Relaxed crystal structures

BaZr(BO3)2 (R-3), relaxed in HSE06:
{"group": "R-3", "cell": {"a": 5.157, "c": 17.187}, "sites": [["Ba", "3a", 0, 0, 0], ["Zr", "3b", 0, 0, 0.5], ["B", "6c", 0, 0, 0.2372], ["O", "18f", 0.2095, -0.0891, 0.2388]]}

Ba2ZrGeO6 (Fm-3m), relaxed in HSE06:
{"group": "Fm-3m", "cell": {"a": 8.064}, "sites": [["Ba", "8c", 0.25, 0.25, 0.25], ["Zr", "4a", 0, 0, 0], ["Ge", "4b", 0.5, 0.5, 0.5], ["O", "24e", 0.2603, 0, 0]]}

Ba3ZrO5 (Immm), relaxed in HSE06:
{"group": "Immm", "cell": {"a": 4.111, "b": 6.228, "c": 12.631}, "sites": [["Zr", "2a", 0, 0, 0], ["Ba", "2c", 0.5, 0.5, 0], ["Ba", "4j", 0.5, 0, 0.2163], ["O", "8l", 0, 0.2363, 0.1215], ["O", "2b", 0.5, 0, 0]]}

Ba2ZrO3(TeO3) (R3), relaxed in HSE06:
{"group": "R3", "cell": {"a": 6.05, "c": 15.003}, "sites": [["Zr", "3a", 0, 0, 0], ["Te", "3a", 0, 0, 0.4961], ["Ba", "3a", 0, 0, 0.2522], ["Ba", "3a", 0, 0, 0.7429], ["O", "9b", 0.2137, 0.348, 0.0932], ["O", "9b", -0.2176, -0.3164, -0.0658]]}

BaZr2O5 (Cmmm), relaxed in HSE06:
{"group": "Cmmm", "cell": {"a": 4.185, "b": 13.36, "c": 4.09}, "sites": [["Ba", "2c", 0.5, 0, 0.5], ["Zr", "4i", 0, 0.1571, 0], ["O", "2a", 0, 0, 0], ["O", "4j", 0, 0.1379, 0.5], ["O", "4i", 0, 0.3207, 0]]}

BaPbZr2O6 (R3), relaxed in HSE06:
{"group": "R3", "cell": {"a": 5.904, "c": 14.577}, "sites": [["Zr", "3a", 0, 0, 0.007], ["Zr", "3a", 0, 0, 0.5018], ["Ba", "3a", 0, 0, 0.2576], ["Pb", "3a", 0, 0, 0.7817], ["O", "9b", 0.1909, 0.3367, 0.0805], ["O", "9b", -0.1789, -0.318, -0.0924]]}

Ba2ZrO3(O2) (Cm), relaxed in HSE06:
{"group": "Cm", "cell": {"a": 16.354, "b": 4.161, "c": 4.14, "beta": 106.8}, "sites": [["Zr", "2a", -0.0035, 0, -0.002], ["Ba", "2a", 0.37, 0, 0.3587], ["Ba", "2a", 0.6395, 0, 0.6676], ["O", "2a", 0.0109, 0, 0.5147], ["O", "2a", 0.5038, 0, 0.0066], ["O", "2a", 0.8702, 0, 0.8448], ["O", "2a", 0.1421, 0, 0.2044], ["O", "2a", 0.2107, 0, 1.0463]]}

BaPbZrO4 (Cm), relaxed in HSE06:
{"group": "Cm", "cell": {"a": 14.23, "b": 4.154, "c": 4.193, "beta": 112.2}, "sites": [["Zr", "2a", 0, 0, 0.988], ["Ba", "2a", 0.3523, 0, 0.3185], ["Pb", "2a", 0.6602, 0, 0.5812], ["O", "2a", -0.0111, 0, 0.4886], ["O", "2a", 0.4992, 0, 0.0104], ["O", "2a", 0.8379, 0, 0.7867], ["O", "2a", 0.159, 0, 0.267]]}

Ba3ZrO5 (Cm), relaxed in HSE06:
{"group": "Cm", "cell": {"a": 7.336, "b": 12.582, "c": 4.155, "beta": 120.65}, "sites": [["Ba", "2a", 0, 0, 0], ["Ba", "4b", 0.0301, 0.2839, 0.6501], ["Zr", "2a", 0.5256, 0, 0.1411], ["O", "2a", 0.5455, 0, 0.668], ["O", "4b", 0.2668, 0.3785, 0.3809], ["O", "4b", 0.3013, 0.1228, 0.9626]]}

Ba2PbZrO5 (Imm2), relaxed in HSE06:
{"group": "Imm2", "cell": {"a": 6.269, "b": 12.432, "c": 4.283}, "sites": [["Zr", "2a", 0, 0, 0], ["Pb", "2b", 0, 0.5, 0.7646], ["Ba", "4d", 0, 0.2132, 0.512], ["O", "2a", 0, 0, 0.5273], ["O", "8e", 0.2334, 0.1219, 0.0413]]}

Ba2SrZrO5 (Imm2), relaxed in HSE06:
{"group": "Imm2", "cell": {"a": 6.261, "b": 12.557, "c": 4.205}, "sites": [["Zr", "2a", 0, 0, 0], ["Sr", "2b", 0, 0.5, 0.7871], ["Ba", "4d", 0, 0.2135, 0.5087], ["O", "2a", 0, 0, 0.5155], ["O", "8e", 0.2346, 0.1214, 0.0339]]}
